Relaxed surfaces of Hg3Te2Br2 (I213)

Miller indices refer to the conventional cell with roughly a = 9.5 Å. A slab's termination, or an adsorbate's site, needn't be the most stable one. Unless it was free, the lattice is the bulk crystal's, which may come from another functional.

A (310) slab (16 Br, 24 Hg and 16 Te atoms), relaxed in r2SCAN+rVV10 with the first 21 atoms held:
56
Lattice="9.5743 0 0 -4.7872 15.1383 0 0 0 26.606" pbc="T T F"
Hg 7.739 3.785 11.271
Hg 2.394 11.177 11.801
Te -2.112 13.981 11.85
Br 4.978 5.814 12.148
Hg 4.787 14.155 12.204
Br -0.191 6.176 12.269
Te 2.112 13.803 12.384
Hg 6.622 8.326 12.784
Te 2.112 2.85 13.185
Br -0.191 10.476 13.3
Hg 4.787 2.498 13.365
Br 4.978 10.838 13.421
Te 7.462 2.672 13.719
Hg 2.394 5.475 13.768
Hg -1.835 12.868 14.298
Hg 7.181 5.122 14.828
Te 2.675 7.925 14.877
Hg 0 8.099 15.232
Br -4.596 14.897 15.176
Br 4.596 0.121 15.297
Te 6.899 7.747 15.411
Br 2.686 11.059 5.951
Te 2.212 14.865 7.108
Hg 4.888 14.635 7.563
Te -2.068 14.84 7.785
Hg 7.153 2.222 8.095
Hg 2.62 10.202 8.258
Hg 2.35 2.2 8.598
Te 7.37 4.829 8.777
Br 0.149 11.807 9.082
Te 2.062 4.751 9.303
Hg 4.694 4.856 9.294
Br 4.593 12.184 9.335
Hg 1.778 14.152 9.708
Te -2.638 8.903 10.158
Br -0.283 1.414 10.292
Br 5.083 1.729 10.377
Te 2.677 8.774 10.53
Hg -0.003 8.561 10.587
Hg -2.369 11.558 10.688
Hg 1.715 2.328 15.844
Te 2.183 12.21 15.905
Br 0.207 4.777 16.332
Hg 4.768 11.701 16.292
Te -2.159 11.663 16.726
Hg 2.39 14.678 17.007
Br 4.573 4.937 17.179
Hg 3.679 7.38 17.375
Hg -2.002 14.166 17.755
Te 7.449 2.02 17.89
Hg 1.079 10.919 18.022
Hg 4.837 1.982 18.168
Te 2.184 1.564 18.443
Br 0.241 8.575 18.435
Br 4.179 9.452 18.762
Br 0.296 13.152 19.396

A (211) slab (12 Br, 18 Hg and 12 Te atoms), relaxed in r2SCAN+rVV10 with the first 14 atoms held:
42
Lattice="8.2916 0 0 0 13.5401 0 0 0 24.7826" pbc="T T F"
Te 1.219 10.553 11.039
Br 5.418 9.885 11.113
Te 1.869 3.385 11.269
Br 5.858 3.385 11.269
Hg 5.205 6.375 11.497
Hg 0.323 1.297 12.018
Hg 7.969 8.858 12.474
Hg 0.323 5.078 12.702
Hg 3.086 10.55 12.995
Te 6.747 13.142 12.993
Br 2.654 7.04 13.067
Br 2.654 0 13.535
Hg 5.205 1.693 13.744
Te 6.747 6.77 13.683
Te 6.99 4.208 7.03
Te 7.671 9.654 7.194
Br 2.867 2.494 7.477
Br 3.12 10.769 7.685
Hg 6.058 7.779 8.101
Hg 5.587 2.292 8.233
Hg 6.065 11.406 8.366
Hg 2.659 13.404 8.88
Br 0.176 0.24 9.009
Hg 0.455 3.784 8.954
Te 3.954 6.377 9.084
Hg 2.588 8.635 9.651
Te 5.146 0.025 9.752
Br 8.238 6.817 10.12
Te 3.702 3.752 14.655
Te 4.704 10.165 15.119
Br 7.896 3.16 15.41
Hg 7.866 13.315 15.463
Hg 3.383 7.928 15.867
Hg 5.741 4.665 16.18
Hg 2.506 1.983 16.277
Hg 3.28 12.055 16.414
Br 5.361 0.397 16.968
Te 1.921 6.108 17.12
Hg 0.221 8.074 17.275
Br 7.498 10.336 17.437
Te 1.296 13.5 17.579
Br 6.103 6.365 18.031

A (100) slab (12 Br, 18 Hg and 12 Te atoms), relaxed in r2SCAN+rVV10 with the first 14 atoms held:
42
Lattice="9.5743 0 0 0 9.5743 0 0 0 26.9775" pbc="T T F"
Hg 0 7.181 11.917
Te 2.675 6.899 12.194
Te 6.899 7.462 12.194
Hg 2.952 0 12.476
Hg 6.622 4.787 12.476
Te 6.899 2.112 12.757
Te 2.675 2.675 12.757
Hg 0 2.394 13.035
Br 9.383 4.978 14.679
Br 0.191 9.383 14.679
Hg 2.394 6.622 14.869
Hg 7.181 7.739 14.869
Br 4.978 4.978 15.06
Br 4.596 9.383 15.06
Te 7.463 2.224 7.396
Te 2.111 2.563 7.396
Hg 4.787 2.394 7.63
Hg 7.604 4.907 7.875
Hg 1.97 9.455 7.875
Te 2.154 6.83 7.997
Te 7.42 7.531 7.997
Hg 4.787 7.181 8.07
Br 4.629 0.301 9.856
Br 4.945 4.486 9.856
Hg 7.345 1.837 10.101
Hg 2.229 2.95 10.101
Br 0.211 0.231 10.331
Br 9.363 4.556 10.331
Te 7.459 2.155 16.649
Te 2.115 2.632 16.649
Hg 4.787 2.394 16.722
Hg 1.777 0.083 17.368
Hg 7.797 4.704 17.368
Te 2.118 6.989 17.561
Te 7.456 7.372 17.561
Hg 4.787 7.181 17.855
Hg 7.514 0.843 19.09
Hg 2.06 3.944 19.09
Br 5.043 0.23 19.635
Br 4.531 4.557 19.635
Br 0.25 0.309 20.031
Br 9.324 4.478 20.031

A (312) slab (20 Br, 30 Hg and 20 Te atoms), relaxed in r2SCAN+rVV10 with the first 25 atoms held:
70
Lattice="8.2916 0 0 2.7639 20.6829 0 0 0 27.8065" pbc="T T F"
Hg 7.969 11.511 11.419
Hg 5.205 18.011 11.461
Hg 3.086 13.272 11.61
Te 3.983 20.292 12.248
Br 2.654 9.838 12.345
Hg 8.614 4.001 12.399
Hg 8.614 7.842 12.357
Br 8.181 19.65 12.447
Te 6.747 9.69 13
Hg 7.969 16.275 13.487
Te 6.747 2.52 13.678
Te 4.633 13.296 13.828
Br 8.622 13.296 13.828
Hg 5.205 4.715 14.02
Hg 10.733 18.898 13.977
Br 2.654 3.014 14.134
Hg 5.85 20.658 14.169
Te 3.983 6.996 14.807
Hg 3.086 15.229 14.916
Br 5.418 17.225 14.903
Br 8.181 6.354 15.005
Hg 3.086 11.388 14.958
Te 9.511 17.076 15.559
Hg 7.969 2.979 16.046
Te 9.511 9.907 16.236
Te 7.158 6.147 7.251
Br 3.013 4.559 7.386
Te 6.699 8.791 7.824
Br 2.911 8.203 8.48
Te 10.354 19.066 8.694
Br 5.842 19.886 8.731
Hg 5.462 4.609 8.795
Hg 0.988 5.738 8.896
Br 8.425 2.614 9.269
Hg 2.53 1.722 9.396
Hg 2.58 10.497 9.413
Hg 6.079 0.36 9.572
Br 5.174 11.844 9.728
Te 9.526 12.827 9.664
Hg 8.683 17.494 9.982
Hg 6.143 8.805 10.432
Te 4.827 2.56 10.528
Te 6.792 15.871 11.068
Br 5.781 6.116 11.306
Te 1.955 5.889 11.431
Br 2.705 16.239 11.71
Hg 7.919 12.091 16.409
Te 7.374 20.651 16.394
Hg 2.391 5.696 16.583
Br 3.143 20.419 16.605
Br 5.354 10.458 16.651
Hg 5.818 7.201 16.842
Hg 3.252 2.158 17.187
Br 5.47 3.986 17.331
Te 6.668 14.359 17.271
Hg 5.385 18.967 17.387
Br 2.528 13.99 17.829
Te 1.263 3.74 18.106
Hg 2.502 10.062 18.611
Hg 5.039 12.765 18.728
Te 7.611 7.57 18.792
Br 3.153 7.37 18.991
Hg 8.367 13.715 19.293
Te 5.398 17.247 19.443
Hg 2.883 16.67 19.642
Hg 5.92 9.311 19.793
Br 8.858 16.246 20.522
Te 4.058 11.102 20.607
Hg 5.199 5.028 20.742
Br 8.512 11.693 20.808

A (312) slab (28 Br, 42 Hg and 28 Te atoms), relaxed in r2SCAN+rVV10 with the first 28 atoms held:
98
Lattice="8.2916 0 0 2.7639 20.6829 0 0 0 32.9242" pbc="T T F"
Hg 5.205 4.715 14.02
Hg 10.733 18.898 13.977
Br 2.654 3.014 14.134
Hg 5.85 20.658 14.169
Te 3.983 6.996 14.807
Hg 3.086 15.229 14.916
Br 5.418 17.225 14.903
Br 8.181 6.354 15.005
Hg 3.086 11.388 14.958
Te 9.511 17.076 15.559
Hg 7.969 2.979 16.046
Te 9.511 9.907 16.236
Br 0.331 0 16.387
Te 4.633 0 16.387
Hg 2.441 5.602 16.536
Hg 7.969 12.102 16.579
Hg 5.85 7.362 16.728
Br 5.418 10.4 16.693
Te 6.747 14.382 17.365
Hg 3.086 1.933 17.475
Br 5.418 3.929 17.462
Hg 5.85 18.774 17.517
Br 2.654 13.74 17.564
Te 1.219 3.78 18.118
Hg 2.441 10.366 18.605
Te 3.983 17.294 18.795
Br 3.094 7.387 18.946
Te 7.397 7.387 18.946
Te 7.244 5.906 7.224
Te 6.586 8.55 7.448
Br 3.067 4.577 7.478
Br 2.786 8.282 8.518
Te 10.378 18.988 8.605
Br 5.85 19.85 8.715
Hg 5.506 4.511 8.848
Hg 1.011 5.761 8.979
Br 8.435 2.562 9.248
Hg 2.473 10.605 9.413
Hg 6.115 0.268 9.526
Hg 2.538 1.729 9.453
Br 5.042 11.788 9.632
Te 9.364 12.886 9.766
Hg 8.698 17.428 9.895
Hg 6.182 8.878 10.049
Te 4.874 2.435 10.552
Te 6.728 15.957 11.036
Hg 5.215 18.194 11.245
Br 5.807 6.069 11.271
Te 1.981 5.878 11.506
Hg 2.977 13.419 11.627
Hg 7.994 11.572 11.705
Br 2.72 16.311 11.674
Te 3.95 20.353 12.263
Hg 8.588 7.809 12.4
Br 2.51 9.862 12.357
Br 8.151 19.627 12.447
Hg 8.589 4.057 12.508
Te 6.51 9.54 12.675
Hg 7.902 16.461 13.445
Te 6.732 2.505 13.692
Te 4.608 13.283 13.786
Br 8.565 13.359 13.865
Hg 5.231 13.056 19.173
Hg 8.67 14.77 19.231
Br 8.247 17.809 19.24
Hg 10.775 19.527 19.204
Hg 5.881 9.399 19.912
Hg 5.721 5.517 20.025
Br 8.152 11.35 20.03
Br 2.801 0.37 20.095
Te 6.952 1.151 20.114
Te 3.983 11.167 20.675
Hg 5.23 17.862 21.144
Te 3.912 3.999 21.351
Hg 2.304 6.17 21.544
Te 10.153 14.755 21.483
Br 5.918 14.552 21.722
Br 8.022 4.558 21.801
Hg 8.047 20.518 21.801
Hg 0.538 1.266 22.089
Hg 8.822 16.966 22.266
Te 9.372 8.462 22.37
Hg 8.165 13.1 22.511
Br 2.775 18.761 22.571
Br 5.214 8.106 22.902
Te 6.836 18.534 23.215
Hg 5.219 4.149 23.715
Hg 7.698 6.891 23.806
Te 2.203 1.767 24.108
Br 6.008 1.494 24.171
Hg 2.77 7.833 24.398
Te 8.116 11.351 24.538
Hg 5.59 10.803 24.687
Hg 8.67 3.479 24.936
Br 3.265 10.42 25.555
Te 6.75 5.229 25.709
Br 2.958 5.896 26
Hg 10.838 19.885 25.981

A (411) slab (20 Br, 30 Hg and 20 Te atoms), relaxed in r2SCAN+rVV10 with the first 29 atoms held:
70
Lattice="13.5401 0 0 -6.7701 14.3615 0 0 0 26.7573" pbc="T T F"
Hg 1.297 11.595 11.213
Hg -4.682 12.34 11.476
Te -0.398 13.657 11.643
Br 9.885 6.446 11.729
Hg 8.463 0.984 11.946
Hg 5.078 11.782 11.871
Br 3.385 6.065 11.999
Hg 6.375 6.755 12.04
Te 6.77 13.845 12.307
Te 10.553 2.487 12.772
Hg -2.99 9.202 12.905
Br 7.04 9.638 12.857
Te 3.385 1.924 13.17
Br 0 9.765 13.307
Hg 1.297 3.617 13.47
Hg 8.858 4.362 13.733
Te -0.398 5.679 13.9
Br 3.115 12.829 13.986
Hg 5.078 3.803 14.128
Hg 1.693 7.367 14.203
Br -3.385 12.448 14.255
Hg -0.395 13.138 14.297
Te 6.77 5.867 14.564
Te 3.783 8.87 15.028
Br 7.04 1.659 15.114
Hg 10.55 1.223 15.162
Te -3.385 8.307 15.427
Br 0 1.787 15.564
Hg 8.068 10 15.726
Br 3.867 8.851 6.373
Te 12.115 2.051 7.593
Hg 1.197 2.815 8.02
Te 3.583 4.135 8.202
Hg 3.975 9.704 8.682
Br 2.127 0.285 8.825
Br 6.424 11.296 8.812
Hg 8.355 5.193 9.246
Hg 2.15 6.205 9.211
Te 6.462 7.153 9.321
Te 10.673 3.691 9.415
Te 0.236 8.026 9.521
Hg -1.364 5.943 9.667
Br 3.222 13.848 9.727
Hg 12.764 0.376 9.825
Hg 8.102 9.266 9.831
Te -3.067 10.434 10.46
Hg 3.715 3.017 10.701
Br 0.384 3.532 10.736
Br 6.815 3.36 10.825
Te 3.315 9.811 11.257
Te 6.507 12.163 15.758
Hg -1.411 9.986 16.235
Br 10.187 4.542 16.381
Hg 2.156 10.583 16.373
Br 3.375 5.099 16.579
Hg -0.541 5.175 16.583
Hg -5.041 13.754 16.676
Te 0.005 12.211 16.819
Hg 4.795 7.327 17.04
Te 3.824 0.96 17.154
Br 0.287 8 17.321
Hg 6.848 4.082 17.636
Te 9.891 0.561 17.693
Hg 4.829 12.718 17.927
Hg 2.039 2.661 18.084
Br 6.966 7.93 18.16
Hg 11.979 2.06 18.503
Br 3.588 10.565 18.859
Te 0.023 4.18 19.052
Br 6.724 14.091 19.462

A (201) slab (20 Br, 30 Hg and 20 Te atoms), relaxed in r2SCAN+rVV10 with the first 29 atoms held:
70
Lattice="9.5743 0 0 0 21.4088 0 0 0 26.62" pbc="T T F"
Br 4.978 10.79 11.097
Hg 4.787 7.743 11.412
Te 7.462 7.367 11.534
Hg 2.394 12.346 11.662
Te 2.112 7.871 11.786
Te 6.899 17.82 12.037
Hg 7.181 13.345 12.161
Te 2.675 18.323 12.289
Hg 0 17.948 12.411
Br 0.191 14.901 12.726
Br 4.596 4.538 12.897
Hg 7.739 9.634 12.982
Hg 6.622 20.338 12.982
Br 4.596 14.73 13.067
Br 0.191 4.367 13.238
Hg 0 1.32 13.553
Te 2.675 0.945 13.675
Hg 7.181 5.923 13.803
Te 6.899 1.448 13.927
Te 2.112 11.397 14.178
Hg 2.394 6.922 14.302
Te 7.462 11.901 14.43
Hg 4.787 11.525 14.552
Br 4.978 8.478 14.867
Br 9.383 19.524 15.038
Hg 2.952 3.211 15.123
Hg 1.835 13.916 15.123
Br 9.383 8.308 15.208
Br 4.978 19.353 15.379
Te 7.433 20.34 7.357
Hg 4.752 20.605 7.595
Te 2.173 21.169 7.73
Br 4.64 17.541 8.591
Br 0.294 17.373 8.988
Hg 7.609 1.009 9.085
Te 2.59 13.812 9.4
Te 2.099 2.907 9.532
Hg 9.511 14.379 9.546
Hg 7.285 18.601 9.462
Te 6.882 14.523 9.805
Hg 4.713 2.95 10.03
Hg 2.268 19.738 9.976
Te 7.331 3.282 10.422
Hg 3.042 16.196 10.614
Hg 2.018 5.241 10.813
Br 4.978 21.302 10.776
Br 9.461 10.849 11.008
Br 9.352 21.122 11.165
Hg 4.973 16.143 15.584
Te 7.667 16.126 15.631
Te 2.292 16.502 15.654
Hg 2.273 20.645 15.757
Hg 7.058 7.632 16.285
Hg 7.096 0.249 16.354
Hg 0.041 4.773 16.38
Te 6.923 4.902 16.357
Te 2.64 5.481 16.582
Hg 7.603 13.836 17.213
Br 0.259 2.08 17.424
Hg 7.79 18.037 17.498
Br 5.218 12.956 17.566
Br 0.447 13.243 17.918
Br 4.739 2.632 18.161
Hg 2.756 1.125 18.296
Hg 1.74 16.375 18.258
Hg 4.678 19.34 18.523
Te 2.012 19.981 18.452
Te 7.205 20.354 18.767
Br 4.456 16.686 19.184
Br 9.474 16.863 19.91

A (510) slab (24 Br, 36 Hg and 24 Te atoms), relaxed in r2SCAN+rVV10 with the first 30 atoms held:
84
Lattice="9.5743 0 0 -4.7872 24.4098 0 0 0 25.3879" pbc="T T F"
Te 2.112 5.854 10.747
Hg 2.952 20.185 10.885
Te 6.899 10.106 11.024
Hg 0 9.779 11.245
Hg -2.394 12.784 11.276
Br 0.191 22.308 11.504
Te 2.675 9.996 11.576
Br 4.596 22.682 11.579
Hg 6.622 0.469 11.824
Br -0.191 2.667 12.069
Br 4.978 3.041 12.144
Te -2.112 15.353 12.073
Hg 2.394 12.565 12.372
Hg 4.787 15.569 12.403
Te 2.112 15.242 12.625
Hg 7.739 5.164 12.763
Te -2.675 19.495 12.901
Hg 0 19.168 13.123
Hg -2.394 22.172 13.154
Br 4.978 7.286 13.382
Br -0.191 7.66 13.457
Te 2.675 19.384 13.453
Hg 6.622 9.858 13.702
Br -0.191 12.055 13.947
Te 2.675 0.331 13.95
Br 4.978 12.429 14.022
Hg 2.394 21.953 14.25
Hg 0 0.548 14.281
Te 6.899 0.221 14.503
Hg -1.835 14.552 14.641
Br 0.9 4.731 6.628
Te 2.152 15.669 7.272
Br 3.979 8.365 7.361
Br 4.82 4.141 7.451
Hg 2.428 2.969 7.71
Hg 4.827 15.498 7.697
Te -2.14 15.662 7.986
Hg 2.322 18.247 7.984
Br 0.127 8.927 8.119
Hg 1.726 6.904 8.27
Te 2.568 20.921 8.28
Hg -2.458 18.26 8.448
Te -2.737 20.892 8.76
Hg -0.107 21 8.792
Hg 3.418 10.295 9.006
Br 4.54 12.734 8.973
Te 6.902 0.733 9.138
Te 2.608 0.801 9.315
Hg 6.847 3.426 9.444
Br 0.149 12.812 9.623
Hg -0.036 0.476 9.722
Hg 1.714 15.124 9.93
Te 7.423 5.959 10.165
Br 4.49 17.72 10.191
Br 0.269 18.039 10.259
Hg 2.503 3.147 10.839
Hg 4.788 6.183 10.794
Te 2.326 4.542 14.612
Br 5.062 16.774 15.225
Te 7.463 4.261 15.281
Br -0.322 17.063 15.295
Hg 2.58 7.131 15.405
Hg -3.081 19.591 15.595
Hg 4.739 4.113 15.769
Br 4.932 21.95 15.83
Te 2.728 9.721 15.924
Hg 0.101 9.726 15.975
Hg 7.215 6.795 16.326
Te 7.01 9.511 16.369
Br -0.323 22.007 16.352
Hg 3.582 0.183 16.485
Hg 4.652 13.741 16.709
Te 2.028 13.94 16.66
Hg 0.799 3.947 16.818
Hg 2.346 16.551 17.018
Te -2.248 13.834 17.24
Br 0.575 1.395 17.304
Te 2.638 19.16 17.467
Hg -2.487 16.498 17.556
Br 4.815 6.094 17.738
Hg 0.03 19.287 17.775
Br 4.711 1.98 17.856
Br -0.032 6.019 18.146
Te -2.638 19.09 18.246

A (413) slab (24 Br, 36 Hg and 24 Te atoms), relaxed in r2SCAN+rVV10 with the first 36 atoms held:
84
Lattice="8.2916 0 0 -2.7639 28.1861 0 0 0 27.2378" pbc="T T F"
Br -0.11 20.837 11.142
Te 1.869 7.047 11.217
Br 5.858 7.047 11.217
Br 2.654 11.057 11.931
Te 1.219 24.488 12.045
Hg 0.323 9.07 12.124
Hg -0.323 26.704 12.187
Hg 0.323 5.249 12.515
Hg -0.323 17.571 12.484
Br 5.418 25.02 12.455
Te 6.747 10.968 12.597
Hg 2.441 20.227 12.734
Te 1.219 0.861 12.763
Hg 5.85 21.998 12.766
Br 5.418 0.24 13.019
Br 0.331 14.635 13.094
Te 4.633 14.635 13.094
Br 5.418 18.645 13.809
Te 6.747 3.89 13.923
Hg 3.086 16.659 14.002
Hg 5.205 6.107 14.064
Br 2.654 4.423 14.333
Hg 3.086 12.837 14.393
Hg 2.441 25.16 14.362
Te 1.219 18.557 14.475
Hg 3.086 1.4 14.643
Te 3.983 8.449 14.641
Hg 5.205 27.816 14.612
Br -0.11 7.828 14.897
Te -0.894 22.224 14.972
Br 3.094 22.224 14.972
Br -0.11 26.234 15.686
Te 1.219 11.479 15.8
Hg -0.323 13.695 15.942
Hg 5.85 24.247 15.88
Br 5.418 12.011 16.21
Te 6.628 6.801 7.249
Br 2.651 5.652 7.38
Te 5.563 9.304 7.645
Br 1.258 9.756 8.364
Hg 0.569 6.755 8.823
Hg 5.014 5.276 8.86
Hg 2.755 11.721 9.016
Br 5.137 12.765 8.978
Te 1.098 14.034 9.076
Te 4.568 27.545 9.209
Br 0.093 28.077 9.209
Br -0.064 3.585 9.58
Hg 2.183 2.335 9.825
Hg 5.852 1.375 10.033
Hg 5.922 9.792 10.237
Te 6.609 16.733 10.343
Hg 5.276 19.006 10.564
Hg 3.042 26.034 10.733
Br 2.498 17.588 10.841
Te 4.423 3.523 10.85
Hg -0.251 12.666 10.935
Te 4.021 21.405 10.887
Hg 2.865 14.781 10.99
Te 6.473 15.933 16.223
Hg -0.24 4.227 16.25
Hg 6.05 9.043 16.314
Hg 2.462 6.983 16.364
Hg 6.292 20.273 16.43
Te 3.98 26.114 16.377
Hg 3.059 20.144 16.558
Te 4.776 1.734 16.689
Br 0.319 1.562 16.883
Br 2.379 15.623 17.077
Hg 0.197 17.273 17.408
Hg 2.993 3.444 17.595
Br 5.378 5.544 18.052
Hg 2.328 12.279 18.134
Te 4.78 18.9 18.13
Te 1.223 5.437 18.199
Hg 5.157 14.776 18.247
Br 0.701 19.531 18.481
Te 7.378 9.253 18.723
Hg -0.375 27.677 18.908
Hg 4.98 7.909 19.023
Hg 6.087 11.544 19.269
Br -0.123 13.472 19.369
Br 2.771 9.092 19.468
Te 4.028 13.148 20.069

A (413) slab (36 Br, 54 Hg and 36 Te atoms), relaxed in r2SCAN+rVV10 with the first 41 atoms held:
126
Lattice="8.2916 0 0 -2.7639 28.1861 0 0 0 32.8708" pbc="T T F"
Te 6.747 3.89 13.923
Hg 3.086 16.659 14.002
Hg 5.205 6.107 14.064
Br 2.654 4.423 14.333
Hg 3.086 12.837 14.393
Hg 2.441 25.16 14.362
Te 1.219 18.557 14.475
Hg 3.086 1.4 14.643
Te 3.983 8.449 14.641
Hg 5.205 27.816 14.612
Br -0.11 7.828 14.897
Te -0.894 22.224 14.972
Br 3.094 22.224 14.972
Br -0.11 26.234 15.686
Te 1.219 11.479 15.8
Hg -0.323 13.695 15.942
Hg 5.85 24.247 15.88
Hg -0.323 4.562 16.24
Br 5.418 12.011 16.21
Hg 5.85 20.426 16.271
Te 3.983 26.145 16.352
Hg 2.441 7.218 16.49
Hg 5.85 8.989 16.521
Te -1.544 16.038 16.518
Br 0.331 1.626 16.85
Te 4.633 1.626 16.85
Br 2.654 15.417 16.775
Br 5.418 5.636 17.564
Te 3.983 19.067 17.678
Hg 3.086 3.65 17.757
Hg 2.441 21.284 17.82
Hg 2.441 12.151 18.117
Br -0.11 19.6 18.088
Hg 0.323 28.014 18.148
Te 1.219 5.548 18.23
Hg 5.205 14.807 18.367
Hg 0.323 16.578 18.399
Te 1.219 23.626 18.396
Te -0.894 9.215 18.727
Br 3.094 9.215 18.727
Br 5.418 23.005 18.652
Te 6.912 6.48 7.223
Te 5.683 8.924 7.289
Br 2.875 5.395 7.467
Br 1.319 9.662 8.484
Hg 0.827 6.642 8.844
Br 5.143 12.532 8.781
Hg 5.285 5.159 8.964
Te 1.002 14.064 9.039
Hg 2.653 11.822 9.108
Br 0.246 28.111 9.217
Te 4.79 27.518 9.382
Br 0.015 3.505 9.574
Hg 2.317 2.395 9.788
Hg 6.107 9.664 9.79
Hg 5.967 1.299 10.125
Te 6.518 16.674 10.394
Br 2.389 17.638 10.533
Hg 5.128 18.914 10.608
Hg 3.176 25.988 10.789
Te 4.546 3.449 10.938
Hg -0.36 12.714 10.9
Te 4.034 21.382 10.879
Hg 2.726 14.912 10.961
Br -0.115 20.819 11.224
Te 2.05 6.892 11.289
Br 5.964 7.002 11.311
Hg 0.631 9.108 11.895
Br 2.852 11.001 11.915
Te 1.248 24.524 12.002
Hg -0.353 26.695 12.135
Te 6.751 10.696 12.222
Hg -0.28 17.641 12.373
Hg 0.256 5.356 12.541
Br 5.495 24.975 12.602
Hg 2.33 20.292 12.686
Hg 5.945 21.911 12.702
Te 1.219 0.858 12.762
Te 4.553 14.62 12.957
Br 5.391 0.227 13.123
Br 0.287 14.492 13.202
Br 5.374 18.636 13.977
Hg 5.953 11.333 19.543
Te -1.631 26.703 19.514
Hg 7.97 0.786 19.577
Br -0.129 13.355 19.627
Hg 5.812 7.371 19.906
Hg 5.111 20.003 19.954
Te 3.996 13.129 20.106
Br 2.572 27.402 20.062
Hg -0.369 22.576 20.327
Hg 3.066 24.056 20.358
Te 6.747 3.05 20.472
Te 2.02 17.004 20.451
Br 2.698 2.476 20.565
Br 5.619 16.65 21.121
Hg 0.43 19.107 21.151
Br 2.657 20.895 21.322
Hg 2.554 8.179 21.519
Te 4.182 6.021 21.601
Br -0.021 6.628 21.925
Te 1.185 10.496 21.858
Hg -0.429 27.157 21.877
Hg 0.612 3.639 22.023
Te -1.546 20.738 21.981
Hg 5.223 1.521 22.118
Hg 1.165 15.066 22.094
Te 4.668 24.544 22.426
Br 0.18 24.439 22.533
Br 5.477 10.163 22.564
Hg 6.312 14.779 22.663
Hg 3.241 11.675 23.107
Hg 2.798 26.208 23.246
Br 8.007 0.124 23.848
Te 3.826 0.035 23.887
Hg 5.286 7.019 23.861
Hg -0.126 9.413 23.922
Te -0.031 13.622 23.982
Br 3.991 13.783 24.315
Te 1.946 3.856 24.439
Hg 2.066 22.233 24.562
Hg 7.823 2.547 24.726
Hg 0.697 6.174 24.96
Br 2.82 8.134 25.041
Br 5.64 3.798 25.162
Te 7.009 7.863 25.789

A (301) slab (16 Br, 24 Hg and 16 Te atoms), relaxed in r2SCAN+rVV10 with the first 19 atoms held:
56
Lattice="9.5743 0 0 4.7872 15.1383 0 0 0 27.2483" pbc="T T F"
Hg 7.739 2.271 11.672
Br 9.383 12.352 12.308
Te 2.112 4.185 12.606
Br 4.978 12.231 12.67
Te 7.462 4.72 12.784
Hg 4.787 4.365 12.958
Hg 11.968 13.851 13.009
Hg 11.409 6.812 13.185
Hg 4.787 9.26 13.412
Hg 7.181 14.911 13.362
Te 7.462 8.905 13.586
Br 4.978 1.393 13.701
Te 11.686 9.439 13.764
Br 9.383 1.272 14.063
Hg 7.739 11.354 14.699
Br 4.596 6.297 15.335
Te 11.686 13.268 15.634
Br 9.765 6.176 15.697
Te 7.462 13.803 15.812
Te 2.713 5.942 7.526
Hg 9.616 6.172 7.747
Te 7.002 6.807 7.765
Hg 6.449 4.231 8.255
Hg 2.865 8.456 8.634
Br 4.631 2.597 8.814
Br 9.041 3.346 8.807
Te 12.27 10.966 9.407
Te 7.018 10.175 9.514
Hg 9.642 10.595 9.609
Hg 2.524 4.939 10.056
Hg 6.737 12.651 10.418
Te 12.23 14.968 10.533
Hg 7.216 6.293 10.562
Br 9.892 7.432 10.559
Te 2.1 0.238 10.7
Hg 4.776 0.061 10.758
Br 4.524 7.26 10.924
Hg 4.79 13.399 16.053
Hg 7.171 8.087 16.159
Te 2.507 3.026 16.32
Te 7.149 3.315 16.261
Hg 11.864 8.98 16.453
Hg 6.802 0.669 16.578
Br 4.917 10.486 16.624
Br 9.384 10.372 16.987
Hg 9.591 2.782 17.446
Hg 2.841 5.369 17.592
Hg 3.918 1.68 18.104
Br 9.331 0.196 18.375
Hg 6.461 4.844 18.409
Hg 9.514 7.127 18.823
Te 6.852 7.544 18.776
Te 2.575 7.725 18.856
Br 10.06 14.997 19.112
Br 9.322 4.336 19.729
Br 4.479 3.877 19.95

A (301) slab (24 Br, 36 Hg and 24 Te atoms), relaxed in r2SCAN+rVV10 with the first 19 atoms held:
84
Lattice="9.5743 0 0 4.7872 15.1383 0 0 0 33.3036" pbc="T T F"
Hg 7.739 11.354 14.699
Br 4.596 6.297 15.335
Te 11.686 13.268 15.634
Br 9.765 6.176 15.697
Te 7.462 13.803 15.812
Hg 7.181 7.796 16.036
Hg 4.787 13.448 15.986
Hg 6.622 0.757 16.213
Hg 9.574 3.204 16.44
Hg 11.968 8.856 16.39
Te 2.675 2.85 16.614
Br 4.978 10.476 16.729
Te 6.899 3.384 16.792
Br 9.383 10.355 17.091
Hg 2.952 5.298 17.727
Br 9.383 0.241 18.363
Br 4.978 0.121 18.725
Te 6.899 7.213 18.662
Te 2.675 7.747 18.84
Te 2.819 5.999 7.537
Te 7.088 6.742 7.702
Hg 9.719 6.169 7.807
Hg 6.598 4.157 8.288
Hg 2.922 8.51 8.636
Br 9.157 3.322 8.794
Br 4.706 2.612 8.873
Te 12.28 11.004 9.433
Te 7.032 10.17 9.466
Hg 9.657 10.583 9.599
Hg 2.707 5.042 10.082
Hg 6.766 12.66 10.327
Hg 7.208 6.384 10.509
Te 12.221 14.94 10.526
Br 9.935 7.41 10.591
Te 2.078 0.226 10.704
Hg 4.759 0.004 10.798
Br 4.592 7.333 10.968
Hg 7.67 2.255 11.654
Br 9.418 12.381 12.236
Te 2.232 4.139 12.554
Te 7.538 4.756 12.683
Br 4.987 12.241 12.666
Hg 12.101 13.835 13.03
Hg 4.877 4.452 13.149
Hg 11.448 6.706 13.449
Hg 6.986 14.868 13.385
Br 5.016 1.43 13.503
Hg 4.774 9.337 13.542
Te 7.43 8.908 13.563
Te 11.67 9.391 13.73
Br 9.334 1.331 13.9
Hg 9.579 7.342 19.064
Hg 2.457 1.923 19.18
Hg 6.668 9.797 19.448
Hg 7.117 2.776 19.453
Br 9.748 4.37 19.558
Te 12.216 11.891 19.8
Hg 9.565 12.373 19.771
Te 6.876 12.443 19.875
Br 4.583 4.2 19.953
Hg 12.679 14.366 20.81
Br 9.467 9.279 21.351
Te 2.112 1 21.677
Br 4.905 9.147 21.79
Te 7.448 1.668 21.883
Hg 4.797 1.109 22.107
Te 7.324 5.924 22.289
Te 2.264 6.117 22.267
Hg 11.966 11.104 22.382
Hg 6.923 12.011 22.586
Hg 2 3.477 22.832
Br 9.671 13.422 22.846
Br 4.565 13.41 23.239
Hg 4.789 5.745 23.299
Hg 7.629 8.324 23.479
Hg 8.648 4.687 24.225
Br 4.514 3.155 24.386
Hg 11.274 7.737 24.373
Te 7.369 10.605 24.88
Hg 4.751 9.929 24.95
Te 11.661 10.397 24.953
Br 9.96 2.793 25.209
Br 4.579 7.164 25.705
Br 9.249 6.832 25.977
